Relaxed structures from a DFT study of C at the (11-22)[1-100] symmetric tilt grain boundary in hcp Ru

They can include metastable forms and reference structures, such as a clean host or a free molecule. Learned potentials proposed many of the starting structures, and made any amorphous part.

A periodic cell (CRu176), relaxed in r2SCAN with the first 24 atoms held:
177
Lattice="9.3673 5.0477 0 0 10.0955 0 0 0 25.3809" pbc="T T T"
Ru 0.763 2.331 0
Ru 1.579 4.855 0
Ru 6.263 4.855 0
Ru 0.763 7.378 0
Ru 5.446 7.378 0
Ru 1.579 9.902 0
Ru 6.263 9.902 0
Ru 5.446 12.426 0
Ru 3.11 3.063 1.249
Ru 3.916 5.587 1.249
Ru 8.599 5.587 1.249
Ru 3.11 8.111 1.249
Ru 7.793 8.111 1.249
Ru 3.916 10.635 1.249
Ru 8.599 10.635 1.249
Ru 7.793 13.159 1.249
Ru 3.11 3.063 24.132
Ru 3.916 5.587 24.132
Ru 8.599 5.587 24.132
Ru 3.11 8.111 24.132
Ru 7.793 8.111 24.132
Ru 3.916 10.635 24.132
Ru 8.599 10.635 24.132
Ru 7.793 13.159 24.132
Ru 1.579 1.249 2.319
Ru 0.763 3.771 2.321
Ru 5.446 3.771 2.322
Ru 1.58 6.296 2.318
Ru 6.263 6.297 2.319
Ru 0.762 8.819 2.321
Ru 5.446 8.819 2.322
Ru 6.263 11.344 2.32
Ru 3.119 4.497 3.501
Ru 7.801 4.495 3.501
Ru 3.907 7.019 3.5
Ru 8.591 7.019 3.5
Ru 3.119 9.543 3.502
Ru 7.803 9.544 3.502
Ru 3.907 12.066 3.501
Ru 8.591 12.066 3.499
Ru 1.561 2.691 4.617
Ru 0.783 5.218 4.617
Ru 5.466 5.217 4.619
Ru 1.561 7.739 4.614
Ru 6.246 7.739 4.617
Ru 0.783 10.263 4.618
Ru 5.466 10.264 4.619
Ru 6.244 12.786 4.618
Ru 3.906 3.43 5.777
Ru 3.122 5.954 5.776
Ru 7.806 5.954 5.778
Ru 3.906 8.477 5.775
Ru 8.589 8.477 5.775
Ru 3.124 11.004 5.777
Ru 7.806 11.002 5.775
Ru 8.589 13.526 5.772
Ru 0.781 1.619 6.892
Ru 1.564 4.14 6.895
Ru 6.247 4.139 6.899
Ru 0.779 6.661 6.895
Ru 5.465 6.665 6.901
Ru 1.566 9.186 6.891
Ru 6.247 9.188 6.898
Ru 5.465 11.713 6.901
Ru 3.126 2.357 8.054
Ru 3.902 4.879 8.055
Ru 8.584 4.875 8.056
Ru 3.125 7.404 8.059
Ru 7.806 7.405 8.052
Ru 3.905 9.925 8.056
Ru 8.585 9.928 8.054
Ru 7.809 12.451 8.059
Ru 0.785 3.081 9.17
Ru 5.46 3.076 9.179
Ru 1.568 5.598 9.178
Ru 6.25 5.597 9.178
Ru 0.779 8.116 9.162
Ru 5.463 8.126 9.177
Ru 1.569 10.646 9.151
Ru 6.253 10.646 9.175
Ru 8.585 6.342 10.307
Ru 7.781 13.882 10.35
Ru 3.123 3.828 10.355
Ru 3.92 6.327 10.36
Ru 3.103 8.837 10.358
Ru 7.787 8.852 10.361
Ru 3.919 11.377 10.356
Ru 8.603 11.361 10.361
Ru 1.599 1.972 11.381
Ru 0.772 4.519 11.433
Ru 5.452 4.509 11.434
Ru 1.576 7.026 11.44
Ru 6.25 7.039 11.434
Ru 0.782 9.519 11.392
Ru 5.444 9.562 11.433
Ru 6.252 12.079 11.439
C 0.349 0.996 12.69
Ru 3.917 2.71 12.693
Ru 3.119 5.232 12.691
Ru 7.776 5.218 12.691
Ru 8.552 7.745 12.693
Ru 3.929 7.756 12.692
Ru 3.136 10.278 12.691
Ru 7.783 10.304 12.691
Ru 8.602 12.793 12.693
Ru 0.774 4.518 13.947
Ru 5.453 4.509 13.946
Ru 1.578 7.028 13.942
Ru 6.253 7.041 13.949
Ru 5.443 9.561 13.947
Ru 6.254 12.08 13.942
Ru 1.602 1.974 13.999
Ru 0.782 9.521 13.989
Ru 3.123 3.828 15.03
Ru 3.921 6.326 15.022
Ru 3.103 8.836 15.025
Ru 7.787 8.852 15.024
Ru 3.921 11.376 15.026
Ru 8.604 11.36 15.02
Ru 7.781 13.881 15.034
Ru 8.585 6.342 15.075
Ru 0.784 3.081 16.212
Ru 5.46 3.076 16.203
Ru 1.568 5.597 16.204
Ru 6.251 5.597 16.203
Ru 0.779 8.115 16.22
Ru 5.462 8.126 16.205
Ru 1.569 10.645 16.231
Ru 6.253 10.645 16.206
Ru 3.126 2.358 17.326
Ru 3.904 4.882 17.327
Ru 8.586 4.877 17.325
Ru 3.125 7.405 17.322
Ru 7.805 7.406 17.329
Ru 3.907 9.928 17.325
Ru 8.586 9.93 17.327
Ru 7.808 12.452 17.322
Ru 0.781 1.62 18.491
Ru 1.565 4.142 18.486
Ru 6.248 4.142 18.483
Ru 0.78 6.662 18.487
Ru 5.465 6.666 18.481
Ru 1.566 9.188 18.49
Ru 6.247 9.19 18.484
Ru 5.464 11.715 18.482
Ru 3.907 3.43 19.604
Ru 3.122 5.954 19.605
Ru 7.806 5.953 19.603
Ru 3.907 8.477 19.605
Ru 8.59 8.477 19.606
Ru 3.124 11.003 19.604
Ru 7.807 11.002 19.606
Ru 8.59 13.526 19.608
Ru 1.562 2.692 20.766
Ru 0.782 5.217 20.765
Ru 5.465 5.216 20.763
Ru 1.563 7.738 20.768
Ru 6.247 7.739 20.765
Ru 0.782 10.261 20.764
Ru 5.466 10.263 20.763
Ru 6.246 12.786 20.765
Ru 3.12 4.498 21.88
Ru 7.802 4.496 21.88
Ru 3.91 7.02 21.88
Ru 8.592 7.02 21.88
Ru 3.12 9.544 21.879
Ru 7.803 9.545 21.879
Ru 3.909 12.067 21.88
Ru 8.592 12.069 21.881
Ru 1.58 1.251 23.061
Ru 0.762 3.772 23.06
Ru 5.446 3.773 23.059
Ru 1.58 6.298 23.062
Ru 6.264 6.298 23.06
Ru 0.762 8.821 23.06
Ru 5.446 8.821 23.059
Ru 6.263 11.346 23.061

A periodic cell (CRu176), relaxed in r2SCAN with the first 24 atoms held:
177
Lattice="9.3673 5.0477 0 0 10.0955 0 0 0 25.3809" pbc="T T T"
Ru 0.763 2.331 0
Ru 1.579 4.855 0
Ru 6.263 4.855 0
Ru 0.763 7.378 0
Ru 5.446 7.378 0
Ru 1.579 9.902 0
Ru 6.263 9.902 0
Ru 5.446 12.426 0
Ru 3.11 3.063 1.249
Ru 3.916 5.587 1.249
Ru 8.599 5.587 1.249
Ru 3.11 8.111 1.249
Ru 7.793 8.111 1.249
Ru 3.916 10.635 1.249
Ru 8.599 10.635 1.249
Ru 7.793 13.159 1.249
Ru 3.11 3.063 24.132
Ru 3.916 5.587 24.132
Ru 8.599 5.587 24.132
Ru 3.11 8.111 24.132
Ru 7.793 8.111 24.132
Ru 3.916 10.635 24.132
Ru 8.599 10.635 24.132
Ru 7.793 13.159 24.132
Ru 1.579 1.248 2.319
Ru 0.763 3.77 2.321
Ru 5.447 3.77 2.321
Ru 1.578 6.297 2.317
Ru 6.263 6.296 2.317
Ru 0.762 8.818 2.322
Ru 5.446 8.82 2.321
Ru 6.264 11.344 2.317
Ru 3.119 4.494 3.499
Ru 7.803 4.495 3.501
Ru 3.906 7.018 3.5
Ru 8.591 7.018 3.499
Ru 3.118 9.546 3.498
Ru 7.802 9.544 3.501
Ru 3.908 12.064 3.499
Ru 8.591 12.065 3.499
Ru 1.56 2.691 4.617
Ru 0.781 5.216 4.618
Ru 5.465 5.217 4.613
Ru 1.563 7.74 4.615
Ru 6.245 7.74 4.615
Ru 0.783 10.265 4.619
Ru 5.465 10.26 4.612
Ru 6.243 12.786 4.617
Ru 3.906 3.431 5.771
Ru 3.12 5.955 5.773
Ru 7.808 5.958 5.773
Ru 3.905 8.471 5.769
Ru 8.588 8.478 5.777
Ru 3.125 11 5.774
Ru 7.806 11.004 5.774
Ru 8.592 13.526 5.776
Ru 0.776 1.617 6.903
Ru 1.562 4.143 6.893
Ru 6.256 4.157 6.873
Ru 0.782 6.664 6.894
Ru 5.465 6.663 6.899
Ru 1.563 9.186 6.898
Ru 6.243 9.188 6.896
Ru 5.467 11.717 6.909
Ru 3.107 2.353 8.025
Ru 3.899 4.885 8.045
Ru 8.58 4.879 8.052
Ru 3.126 7.401 8.057
Ru 7.806 7.405 8.056
Ru 3.901 9.924 8.061
Ru 8.59 9.921 8.057
Ru 7.804 12.449 8.059
Ru 5.499 3.063 9.112
Ru 0.783 3.075 9.186
Ru 1.56 5.618 9.161
Ru 6.259 5.61 9.178
Ru 0.776 8.121 9.182
Ru 5.463 8.114 9.182
Ru 1.573 10.642 9.181
Ru 6.269 10.614 9.164
Ru 3.013 3.829 10.344
Ru 3.862 11.263 10.31
Ru 3.924 6.324 10.369
Ru 8.609 6.319 10.356
Ru 3.098 8.795 10.376
Ru 7.797 8.846 10.364
Ru 8.612 11.371 10.368
Ru 7.83 13.905 10.354
C 4.665 2.863 10.963
Ru 0.77 4.501 11.438
Ru 6.276 7.059 11.439
Ru 0.762 9.548 11.448
Ru 1.53 1.952 11.455
Ru 5.497 4.573 11.526
Ru 1.568 7.021 11.45
Ru 5.457 9.534 11.452
Ru 6.366 12.049 11.468
Ru 7.805 5.239 12.693
Ru 3.085 5.252 12.724
Ru 3.919 7.751 12.7
Ru 8.616 7.758 12.7
Ru 3.089 10.258 12.707
Ru 7.798 10.266 12.729
Ru 8.61 12.795 12.692
Ru 3.878 2.694 12.812
Ru 6.261 7.031 13.948
Ru 5.452 9.546 13.945
Ru 1.587 1.986 13.961
Ru 0.765 4.508 13.952
Ru 5.469 4.526 13.992
Ru 1.574 7.031 13.956
Ru 0.774 9.556 13.954
Ru 6.273 12.077 13.987
Ru 3.92 6.324 15.036
Ru 8.599 6.313 15.028
Ru 3.107 8.843 15.03
Ru 7.79 8.835 15.028
Ru 3.927 11.36 15.033
Ru 8.611 11.367 15.033
Ru 7.794 13.894 15.036
Ru 3.106 3.806 15.053
Ru 0.774 3.073 16.207
Ru 5.464 3.076 16.218
Ru 1.565 5.6 16.213
Ru 6.258 5.6 16.22
Ru 0.779 8.125 16.209
Ru 5.462 8.121 16.208
Ru 1.567 10.645 16.212
Ru 6.247 10.644 16.211
Ru 3.125 2.354 17.329
Ru 3.904 4.877 17.332
Ru 8.59 4.879 17.328
Ru 3.123 7.402 17.329
Ru 7.809 7.406 17.33
Ru 3.904 9.923 17.334
Ru 8.588 9.927 17.327
Ru 7.809 12.45 17.326
Ru 0.78 1.617 18.486
Ru 1.563 4.141 18.487
Ru 6.248 4.142 18.489
Ru 0.779 6.665 18.486
Ru 5.463 6.667 18.489
Ru 1.564 9.188 18.488
Ru 6.249 9.187 18.488
Ru 5.464 11.709 18.488
Ru 3.907 3.428 19.608
Ru 3.122 5.954 19.608
Ru 7.807 5.954 19.607
Ru 3.906 8.476 19.608
Ru 8.591 8.476 19.608
Ru 3.122 10.999 19.608
Ru 7.807 11 19.606
Ru 8.59 13.523 19.607
Ru 1.563 2.691 20.766
Ru 0.781 5.215 20.766
Ru 5.465 5.215 20.766
Ru 1.562 7.739 20.768
Ru 6.247 7.739 20.768
Ru 0.781 10.263 20.765
Ru 5.465 10.262 20.766
Ru 6.247 12.786 20.767
Ru 3.12 4.497 21.881
Ru 7.803 4.497 21.88
Ru 3.908 7.02 21.882
Ru 8.593 7.019 21.882
Ru 3.12 9.544 21.881
Ru 7.803 9.544 21.881
Ru 3.909 12.066 21.882
Ru 8.592 12.068 21.881
Ru 1.58 1.25 23.062
Ru 0.762 3.772 23.06
Ru 5.446 3.773 23.06
Ru 1.58 6.298 23.062
Ru 6.263 6.297 23.061
Ru 0.762 8.82 23.06
Ru 5.446 8.819 23.061
Ru 6.264 11.346 23.061

A periodic cell (CRu176), relaxed in r2SCAN with the first 24 atoms held:
177
Lattice="9.3673 5.0477 0 0 10.0955 0 0 0 25.3809" pbc="T T T"
Ru 0.763 2.331 0
Ru 1.579 4.855 0
Ru 6.263 4.855 0
Ru 0.763 7.378 0
Ru 5.446 7.378 0
Ru 1.579 9.902 0
Ru 6.263 9.902 0
Ru 5.446 12.426 0
Ru 3.11 3.063 1.249
Ru 3.916 5.587 1.249
Ru 8.599 5.587 1.249
Ru 3.11 8.111 1.249
Ru 7.793 8.111 1.249
Ru 3.916 10.635 1.249
Ru 8.599 10.635 1.249
Ru 7.793 13.159 1.249
Ru 3.11 3.063 24.132
Ru 3.916 5.587 24.132
Ru 8.599 5.587 24.132
Ru 3.11 8.111 24.132
Ru 7.793 8.111 24.132
Ru 3.916 10.635 24.132
Ru 8.599 10.635 24.132
Ru 7.793 13.159 24.132
Ru 1.579 1.247 2.318
Ru 0.762 3.772 2.318
Ru 5.448 3.774 2.322
Ru 1.579 6.298 2.317
Ru 6.261 6.298 2.321
Ru 0.762 8.816 2.316
Ru 5.445 8.82 2.323
Ru 6.264 11.346 2.317
Ru 3.121 4.501 3.499
Ru 7.805 4.496 3.5
Ru 3.905 7.02 3.503
Ru 8.591 7.021 3.495
Ru 3.12 9.546 3.501
Ru 7.8 9.544 3.498
Ru 3.91 12.068 3.502
Ru 8.592 12.063 3.496
Ru 1.57 2.708 4.596
Ru 0.784 5.215 4.62
Ru 5.462 5.218 4.622
Ru 1.557 7.738 4.619
Ru 6.243 7.744 4.614
Ru 0.787 10.268 4.623
Ru 5.47 10.267 4.614
Ru 6.245 12.787 4.619
Ru 7.788 5.954 5.745
Ru 3.903 3.434 5.773
Ru 3.121 5.958 5.778
Ru 3.91 8.478 5.779
Ru 8.583 8.489 5.764
Ru 3.118 11.003 5.783
Ru 7.807 11.002 5.782
Ru 8.589 13.525 5.783
Ru 0.819 1.605 6.828
Ru 6.251 4.138 6.906
Ru 1.573 4.152 6.898
Ru 0.785 6.659 6.913
Ru 5.47 6.67 6.912
Ru 1.583 9.158 6.888
Ru 6.238 9.214 6.887
Ru 5.464 11.716 6.906
Ru 8.529 4.792 8.013
Ru 3.166 2.373 8.058
Ru 3.908 4.883 8.064
Ru 3.134 7.403 8.07
Ru 7.712 7.434 8.05
Ru 3.907 9.929 8.075
Ru 8.587 9.936 8.068
Ru 7.8 12.417 8.077
C 9.363 6.485 8.664
Ru 5.461 3.07 9.201
Ru 0.84 3.156 9.244
Ru 1.582 5.629 9.189
Ru 6.215 5.583 9.208
Ru 0.785 8.11 9.197
Ru 5.466 8.119 9.189
Ru 1.677 10.615 9.22
Ru 6.247 10.645 9.194
Ru 3.106 3.793 10.387
Ru 3.927 6.316 10.382
Ru 3.119 8.821 10.401
Ru 7.773 8.877 10.401
Ru 3.922 11.364 10.376
Ru 8.604 11.379 10.374
Ru 7.784 13.877 10.393
Ru 8.563 6.326 10.485
Ru 1.598 1.987 11.498
Ru 0.767 4.516 11.452
Ru 5.462 4.495 11.465
Ru 1.577 7.024 11.459
Ru 6.264 7.028 11.458
Ru 0.787 9.537 11.478
Ru 5.454 9.55 11.459
Ru 6.267 12.075 11.462
Ru 3.928 2.709 12.709
Ru 3.109 5.235 12.711
Ru 7.78 5.222 12.74
Ru 3.917 7.76 12.716
Ru 8.605 7.757 12.709
Ru 3.108 10.283 12.719
Ru 7.795 10.284 12.714
Ru 8.606 12.805 12.708
Ru 1.577 1.98 13.971
Ru 0.77 4.503 13.964
Ru 5.45 4.505 13.958
Ru 1.575 7.027 13.959
Ru 6.253 7.031 13.961
Ru 0.765 9.55 13.961
Ru 5.451 9.551 13.956
Ru 6.26 12.076 13.96
Ru 3.104 3.796 15.033
Ru 3.923 6.318 15.033
Ru 8.607 6.316 15.038
Ru 3.104 8.842 15.034
Ru 7.787 8.843 15.034
Ru 3.923 11.366 15.034
Ru 8.608 11.363 15.036
Ru 7.789 13.884 15.042
Ru 0.776 3.073 16.214
Ru 5.459 3.071 16.211
Ru 1.565 5.595 16.213
Ru 6.249 5.596 16.213
Ru 0.776 8.118 16.213
Ru 5.459 8.12 16.212
Ru 1.564 10.642 16.215
Ru 6.249 10.643 16.212
Ru 3.122 2.354 17.329
Ru 3.903 4.876 17.328
Ru 8.588 4.876 17.329
Ru 3.123 7.4 17.328
Ru 7.805 7.4 17.328
Ru 3.904 9.923 17.328
Ru 8.587 9.924 17.329
Ru 7.806 12.447 17.328
Ru 0.778 1.616 18.488
Ru 1.563 4.14 18.488
Ru 6.246 4.139 18.488
Ru 0.779 6.663 18.487
Ru 5.463 6.663 18.487
Ru 1.562 9.187 18.488
Ru 6.246 9.187 18.488
Ru 5.462 11.711 18.487
Ru 3.906 3.427 19.607
Ru 3.122 5.952 19.607
Ru 7.805 5.951 19.607
Ru 3.905 8.475 19.607
Ru 8.589 8.475 19.607
Ru 3.122 10.999 19.606
Ru 7.805 10.999 19.607
Ru 8.589 13.522 19.608
Ru 1.562 2.691 20.767
Ru 0.78 5.214 20.766
Ru 5.465 5.214 20.766
Ru 1.562 7.738 20.767
Ru 6.246 7.738 20.767
Ru 0.781 10.261 20.766
Ru 5.464 10.262 20.766
Ru 6.246 12.785 20.767
Ru 3.119 4.496 21.88
Ru 7.802 4.495 21.881
Ru 3.908 7.019 21.882
Ru 8.592 7.019 21.882
Ru 3.119 9.543 21.881
Ru 7.803 9.543 21.881
Ru 3.908 12.066 21.881
Ru 8.592 12.067 21.881
Ru 1.58 1.249 23.061
Ru 0.762 3.772 23.061
Ru 5.446 3.772 23.06
Ru 1.58 6.297 23.061
Ru 6.264 6.298 23.062
Ru 0.762 8.82 23.06
Ru 5.446 8.819 23.06
Ru 6.264 11.345 23.061

A periodic cell (CRu176), relaxed in r2SCAN with the first 24 atoms held:
177
Lattice="9.3673 5.0477 0 0 10.0955 0 0 0 25.3809" pbc="T T T"
Ru 0.763 2.331 0
Ru 1.579 4.855 0
Ru 6.263 4.855 0
Ru 0.763 7.378 0
Ru 5.446 7.378 0
Ru 1.579 9.902 0
Ru 6.263 9.902 0
Ru 5.446 12.426 0
Ru 3.11 3.063 1.249
Ru 3.916 5.587 1.249
Ru 8.599 5.587 1.249
Ru 3.11 8.111 1.249
Ru 7.793 8.111 1.249
Ru 3.916 10.635 1.249
Ru 8.599 10.635 1.249
Ru 7.793 13.159 1.249
Ru 3.11 3.063 24.132
Ru 3.916 5.587 24.132
Ru 8.599 5.587 24.132
Ru 3.11 8.111 24.132
Ru 7.793 8.111 24.132
Ru 3.916 10.635 24.132
Ru 8.599 10.635 24.132
Ru 7.793 13.159 24.132
Ru 1.58 1.249 2.318
Ru 0.763 3.771 2.321
Ru 5.447 3.77 2.321
Ru 1.58 6.296 2.318
Ru 6.264 6.296 2.317
Ru 0.763 8.819 2.321
Ru 5.446 8.819 2.321
Ru 6.264 11.344 2.318
Ru 3.12 4.495 3.5
Ru 7.803 4.496 3.5
Ru 3.908 7.018 3.499
Ru 8.592 7.018 3.498
Ru 3.119 9.543 3.5
Ru 7.803 9.543 3.501
Ru 3.908 12.066 3.499
Ru 8.592 12.065 3.499
Ru 1.563 2.69 4.615
Ru 0.784 5.217 4.616
Ru 5.468 5.216 4.615
Ru 1.563 7.739 4.616
Ru 6.247 7.738 4.614
Ru 0.784 10.264 4.616
Ru 5.467 10.264 4.616
Ru 6.247 12.786 4.615
Ru 3.908 3.429 5.773
Ru 3.124 5.954 5.774
Ru 7.809 5.955 5.774
Ru 3.908 8.476 5.773
Ru 8.592 8.476 5.773
Ru 3.124 11.002 5.774
Ru 7.808 11 5.774
Ru 8.592 13.525 5.772
Ru 0.784 1.616 6.895
Ru 1.567 4.139 6.893
Ru 6.251 4.139 6.891
Ru 0.783 6.663 6.895
Ru 5.467 6.663 6.895
Ru 1.567 9.186 6.893
Ru 6.25 9.184 6.893
Ru 5.467 11.711 6.893
Ru 3.904 4.882 8.049
Ru 8.591 9.922 8.049
Ru 3.128 2.354 8.054
Ru 8.591 4.875 8.051
Ru 3.129 7.403 8.054
Ru 7.812 7.4 8.052
Ru 3.908 9.924 8.053
Ru 7.813 12.45 8.051
Ru 0.785 3.074 9.171
Ru 5.462 3.08 9.162
Ru 1.574 5.595 9.168
Ru 6.255 5.598 9.168
Ru 0.786 8.126 9.171
Ru 5.467 8.12 9.174
Ru 1.574 10.646 9.17
Ru 6.252 10.642 9.163
Ru 8.616 6.326 10.344
Ru 3.924 11.366 10.347
Ru 8.611 11.371 10.341
Ru 7.799 13.903 10.342
Ru 3.112 3.789 10.353
Ru 3.927 6.322 10.35
Ru 3.109 8.841 10.354
Ru 7.791 8.841 10.352
Ru 1.579 1.98 11.429
Ru 0.769 4.505 11.416
Ru 5.459 4.505 11.419
Ru 1.579 7.025 11.424
Ru 6.261 7.024 11.43
Ru 0.783 9.556 11.424
Ru 5.459 9.554 11.423
Ru 6.285 12.085 11.381
Ru 8.624 12.8 12.63
Ru 3.915 2.713 12.673
Ru 3.102 5.237 12.675
Ru 7.793 5.233 12.671
Ru 3.927 7.755 12.667
Ru 8.607 7.759 12.675
Ru 3.113 10.282 12.674
Ru 7.796 10.273 12.651
Ru 6.148 12.007 13.83
Ru 1.575 1.976 13.931
Ru 0.782 4.48 13.904
Ru 5.424 4.532 13.91
Ru 1.576 7.024 13.931
Ru 6.257 7.033 13.931
Ru 5.429 9.525 13.923
Ru 0.761 9.556 13.931
Ru 7.816 13.989 14.922
Ru 3.111 3.789 15.018
Ru 3.913 6.316 15.006
Ru 8.612 6.346 15.019
Ru 3.096 8.836 15.003
Ru 7.796 8.824 15.002
Ru 3.875 11.345 15.008
Ru 8.71 11.342 14.985
C 7.045 12.27 15.581
Ru 0.777 3.075 16.197
Ru 5.371 3.106 16.201
Ru 1.56 5.598 16.186
Ru 6.241 5.61 16.198
Ru 0.809 8.135 16.203
Ru 5.447 8.091 16.191
Ru 1.561 10.643 16.202
Ru 6.198 10.571 16.243
Ru 3.122 2.357 17.314
Ru 3.892 4.902 17.336
Ru 8.591 4.891 17.323
Ru 3.115 7.404 17.318
Ru 7.806 7.399 17.311
Ru 3.9 9.924 17.318
Ru 8.6 9.896 17.335
Ru 7.853 12.439 17.411
Ru 0.774 1.62 18.482
Ru 1.563 4.142 18.48
Ru 6.239 4.151 18.494
Ru 0.769 6.667 18.479
Ru 5.46 6.665 18.481
Ru 1.556 9.194 18.485
Ru 6.241 9.186 18.479
Ru 5.443 11.711 18.514
Ru 3.901 3.431 19.608
Ru 3.124 5.954 19.609
Ru 7.804 5.952 19.604
Ru 3.903 8.476 19.606
Ru 8.583 8.478 19.605
Ru 3.115 11.002 19.602
Ru 7.805 11.005 19.6
Ru 8.597 13.544 19.634
Ru 1.558 2.693 20.762
Ru 0.78 5.218 20.766
Ru 5.46 5.216 20.767
Ru 1.563 7.739 20.763
Ru 6.245 7.736 20.769
Ru 0.782 10.268 20.768
Ru 5.464 10.262 20.766
Ru 6.243 12.789 20.77
Ru 3.116 4.497 21.879
Ru 7.799 4.498 21.885
Ru 3.909 7.021 21.883
Ru 8.591 7.021 21.883
Ru 3.118 9.546 21.88
Ru 7.8 9.542 21.885
Ru 3.905 12.069 21.88
Ru 8.59 12.067 21.882
Ru 1.58 1.251 23.061
Ru 0.762 3.774 23.059
Ru 5.446 3.772 23.06
Ru 1.58 6.298 23.061
Ru 6.261 6.299 23.061
Ru 0.763 8.821 23.06
Ru 5.446 8.823 23.062
Ru 6.263 11.344 23.06

A periodic cell (CRu176), relaxed in r2SCAN with the first 24 atoms held:
177
Lattice="9.3673 5.0477 0 0 10.0955 0 0 0 25.3809" pbc="T T T"
Ru 0.763 2.331 0
Ru 1.579 4.855 0
Ru 6.263 4.855 0
Ru 0.763 7.378 0
Ru 5.446 7.378 0
Ru 1.579 9.902 0
Ru 6.263 9.902 0
Ru 5.446 12.426 0
Ru 3.11 3.063 1.249
Ru 3.916 5.587 1.249
Ru 8.599 5.587 1.249
Ru 3.11 8.111 1.249
Ru 7.793 8.111 1.249
Ru 3.916 10.635 1.249
Ru 8.599 10.635 1.249
Ru 7.793 13.159 1.249
Ru 3.11 3.063 24.132
Ru 3.916 5.587 24.132
Ru 8.599 5.587 24.132
Ru 3.11 8.111 24.132
Ru 7.793 8.111 24.132
Ru 3.916 10.635 24.132
Ru 8.599 10.635 24.132
Ru 7.793 13.159 24.132
Ru 1.58 1.25 2.318
Ru 0.763 3.771 2.32
Ru 5.448 3.772 2.32
Ru 1.58 6.297 2.317
Ru 6.265 6.297 2.315
Ru 0.763 8.82 2.32
Ru 5.448 8.82 2.321
Ru 6.265 11.343 2.318
Ru 3.121 4.496 3.497
Ru 7.805 4.497 3.5
Ru 3.909 7.019 3.498
Ru 8.593 7.018 3.498
Ru 3.121 9.542 3.498
Ru 7.805 9.544 3.501
Ru 3.91 12.066 3.495
Ru 8.592 12.066 3.499
Ru 1.564 2.693 4.614
Ru 0.784 5.219 4.613
Ru 5.471 5.221 4.613
Ru 1.565 7.741 4.613
Ru 6.25 7.74 4.614
Ru 0.785 10.264 4.618
Ru 5.47 10.263 4.617
Ru 6.249 12.788 4.615
Ru 3.913 3.432 5.764
Ru 3.125 5.953 5.772
Ru 7.81 5.956 5.775
Ru 3.91 8.47 5.764
Ru 8.593 8.479 5.773
Ru 3.127 11.004 5.764
Ru 7.81 11.004 5.777
Ru 8.594 13.525 5.773
Ru 0.784 1.623 6.896
Ru 6.255 4.143 6.888
Ru 1.562 4.157 6.887
Ru 0.787 6.665 6.898
Ru 5.471 6.665 6.894
Ru 1.571 9.186 6.897
Ru 6.255 9.187 6.897
Ru 5.469 11.717 6.893
Ru 3.111 2.364 8.013
Ru 3.912 4.874 8.048
Ru 3.132 7.402 8.05
Ru 3.899 9.912 8.039
Ru 8.594 4.88 8.055
Ru 7.818 7.403 8.056
Ru 8.604 9.921 8.055
Ru 7.818 12.453 8.052
Ru 0.789 3.067 9.182
Ru 5.498 3.098 9.16
Ru 1.572 5.593 9.178
Ru 6.258 5.612 9.172
Ru 0.782 8.116 9.174
Ru 5.467 8.123 9.178
Ru 1.566 10.644 9.167
Ru 6.281 10.644 9.175
Ru 4.011 11.388 10.165
Ru 3.111 3.82 10.35
Ru 3.119 8.809 10.344
Ru 3.93 6.309 10.357
Ru 8.617 6.318 10.357
Ru 7.791 8.85 10.364
Ru 8.606 11.371 10.366
Ru 7.784 13.898 10.358
Ru 1.54 1.992 11.448
Ru 0.772 4.505 11.439
Ru 5.471 4.522 11.447
Ru 1.574 7.025 11.44
Ru 6.287 7.03 11.436
Ru 0.735 9.518 11.428
Ru 5.479 9.536 11.445
Ru 6.277 12.087 11.435
C 3.38 11.412 11.937
Ru 7.802 5.231 12.707
Ru 3.092 5.26 12.693
Ru 3.993 7.65 12.691
Ru 8.608 7.757 12.703
Ru 7.791 10.284 12.699
Ru 8.604 12.796 12.697
Ru 3.95 2.882 12.794
Ru 2.9 9.861 12.8
Ru 0.764 4.51 13.946
Ru 5.458 9.543 13.934
Ru 6.256 12.076 13.95
Ru 1.558 1.986 13.998
Ru 5.518 4.557 13.99
Ru 1.576 7.026 13.951
Ru 6.279 7.037 13.953
Ru 0.689 9.545 13.987
Ru 3.111 3.798 15.046
Ru 3.928 6.306 15.047
Ru 8.604 6.331 15.046
Ru 7.787 8.85 15.031
Ru 3.907 11.346 15.005
Ru 8.607 11.371 15.024
Ru 7.772 13.886 15.043
Ru 3.127 8.812 15.101
Ru 0.776 3.076 16.212
Ru 5.459 3.075 16.201
Ru 1.568 5.597 16.21
Ru 6.255 5.605 16.235
Ru 0.775 8.116 16.225
Ru 5.455 8.122 16.215
Ru 1.56 10.646 16.215
Ru 6.243 10.644 16.202
Ru 3.129 2.345 17.318
Ru 3.903 4.869 17.337
Ru 8.587 4.875 17.337
Ru 3.122 7.388 17.343
Ru 7.812 7.403 17.334
Ru 3.906 9.924 17.34
Ru 8.585 9.927 17.328
Ru 7.803 12.446 17.328
Ru 0.781 1.612 18.487
Ru 1.566 4.134 18.485
Ru 6.246 4.14 18.489
Ru 0.778 6.66 18.49
Ru 5.463 6.665 18.494
Ru 1.562 9.183 18.497
Ru 6.248 9.188 18.488
Ru 5.464 11.711 18.486
Ru 3.906 3.425 19.607
Ru 3.122 5.951 19.617
Ru 7.807 5.951 19.61
Ru 3.908 8.475 19.611
Ru 8.592 8.475 19.609
Ru 3.122 10.997 19.609
Ru 7.805 10.997 19.608
Ru 8.589 13.52 19.608
Ru 1.563 2.688 20.767
Ru 0.781 5.213 20.767
Ru 5.465 5.213 20.768
Ru 1.562 7.736 20.769
Ru 6.248 7.737 20.769
Ru 0.78 10.261 20.768
Ru 5.465 10.261 20.767
Ru 6.245 12.784 20.768
Ru 3.12 4.494 21.881
Ru 7.803 4.494 21.881
Ru 3.909 7.017 21.886
Ru 8.593 7.018 21.883
Ru 3.12 9.543 21.882
Ru 7.803 9.544 21.882
Ru 3.908 12.065 21.883
Ru 8.592 12.065 21.882
Ru 1.581 1.249 23.062
Ru 0.762 3.771 23.061
Ru 5.446 3.771 23.062
Ru 1.581 6.296 23.063
Ru 6.264 6.297 23.062
Ru 0.762 8.819 23.061
Ru 5.446 8.819 23.06
Ru 6.264 11.345 23.062
